Relaxed surfaces of Ti3Se4 (P63/m)

Miller indices refer to the conventional cell with roughly a = 9.9 Å, c = 3.6 Å. A slab's termination, or an adsorbate's site, needn't be the most stable one. Unless it was free, the lattice is the bulk crystal's, which may come from another functional.

A (11-20) slab with OH added as an adsorbate (1 H, 1 O, 32 Se and 24 Ti atoms, net moment 8 μB), relaxed in r2SCAN with the first 30 atoms held:
58
Lattice="7.2116 0 0 0 17.1752 0 0 0 24.5467" pbc="T T F"
Se 0.901 11.37 5.925
Se 4.507 11.37 5.925
Se 0.901 7.959 6.857
Se 4.507 7.959 6.857
Ti 2.704 9.766 6.961
Ti 6.31 9.766 6.961
Se 0.901 3.397 7.271
Se 4.507 3.397 7.271
Ti 2.704 12.652 7.401
Ti 6.31 12.652 7.401
Se 0.901 14.376 8.001
Se 4.507 14.376 8.001
Ti 0.901 5.721 8.07
Ti 4.507 5.721 8.07
Ti 2.704 3.218 9.086
Ti 6.31 3.218 9.086
Se 2.704 10.892 9.207
Se 6.31 10.892 9.207
Se 2.704 0.438 9.296
Se 6.31 0.438 9.296
Se 2.704 5.758 9.763
Se 6.31 5.758 9.763
Ti 0.901 12.621 9.891
Ti 4.507 12.621 9.891
Ti 0.901 16.069 10.275
Ti 4.507 16.069 10.275
Se 0.901 2.945 11.026
Se 4.507 2.945 11.026
Se 2.704 14.237 11.02
Se 6.31 14.237 11.02
Ti 2.707 1.136 11.76
Ti 6.307 1.136 11.759
Ti 2.706 4.53 12.148
Ti 6.309 4.531 12.148
Se 4.507 11.485 12.254
Se 0.901 11.558 12.665
Se 0.901 16.791 12.747
Se 4.507 16.774 12.735
Se 0.902 6.239 12.838
Se 4.507 6.247 12.835
Ti 4.507 14.03 12.925
Ti 0.902 14.112 12.95
Se 2.706 2.768 14.035
Se 6.309 2.768 14.035
Ti 3.037 11.642 14.213
Ti 5.978 11.643 14.213
Ti 0.902 4.48 14.647
Ti 4.508 4.486 14.641
Se 2.702 14.053 14.731
Se 6.312 14.054 14.73
Se 2.673 9.072 14.927
Se 6.345 9.072 14.924
Ti 0.902 7.312 15.074
Ti 4.509 7.351 15.065
O 4.507 11.456 15.548
Se 2.712 5.728 16.133
Se 6.305 5.728 16.133
H 4.507 10.739 16.193

A (11-20) slab (32 Se and 24 Ti atoms, net moment 9.2 μB), relaxed in r2SCAN with the first 30 atoms held:
56
Lattice="7.2116 0 0 0 17.1752 0 0 0 24.5467" pbc="T T F"
Se 0.901 11.37 5.925
Se 4.507 11.37 5.925
Se 0.901 7.959 6.857
Se 4.507 7.959 6.857
Ti 2.704 9.766 6.961
Ti 6.31 9.766 6.961
Se 0.901 3.397 7.271
Se 4.507 3.397 7.271
Ti 2.704 12.652 7.401
Ti 6.31 12.652 7.401
Se 0.901 14.376 8.001
Se 4.507 14.376 8.001
Ti 0.901 5.721 8.07
Ti 4.507 5.721 8.07
Ti 2.704 3.218 9.086
Ti 6.31 3.218 9.086
Se 2.704 10.892 9.207
Se 6.31 10.892 9.207
Se 2.704 0.438 9.296
Se 6.31 0.438 9.296
Se 2.704 5.758 9.763
Se 6.31 5.758 9.763
Ti 0.901 12.621 9.891
Ti 4.507 12.621 9.891
Ti 0.901 16.069 10.275
Ti 4.507 16.069 10.275
Se 0.901 2.945 11.026
Se 4.507 2.945 11.026
Se 2.704 14.237 11.02
Se 6.31 14.237 11.02
Ti 2.705 1.111 11.772
Ti 6.309 1.111 11.769
Ti 2.704 4.557 12.155
Ti 6.311 4.582 12.165
Se 0.904 11.426 12.289
Se 4.505 11.425 12.292
Se 0.916 6.295 12.846
Se 4.493 6.295 12.846
Se 0.9 16.746 12.751
Se 4.509 16.745 12.752
Ti 0.9 13.968 12.96
Ti 4.509 13.966 12.963
Se 2.705 2.806 14.048
Se 6.31 2.815 14.041
Ti 6.314 11.441 13.978
Ti 2.701 11.493 13.993
Ti 0.906 4.545 14.645
Ti 4.504 4.545 14.645
Se 2.703 13.818 14.776
Se 6.311 13.768 14.777
Ti 0.979 7.468 15.105
Ti 4.43 7.468 15.105
Se 6.311 9.232 15.207
Se 2.704 9.335 15.319
Se 2.705 5.77 16.14
Se 6.31 5.844 16.086
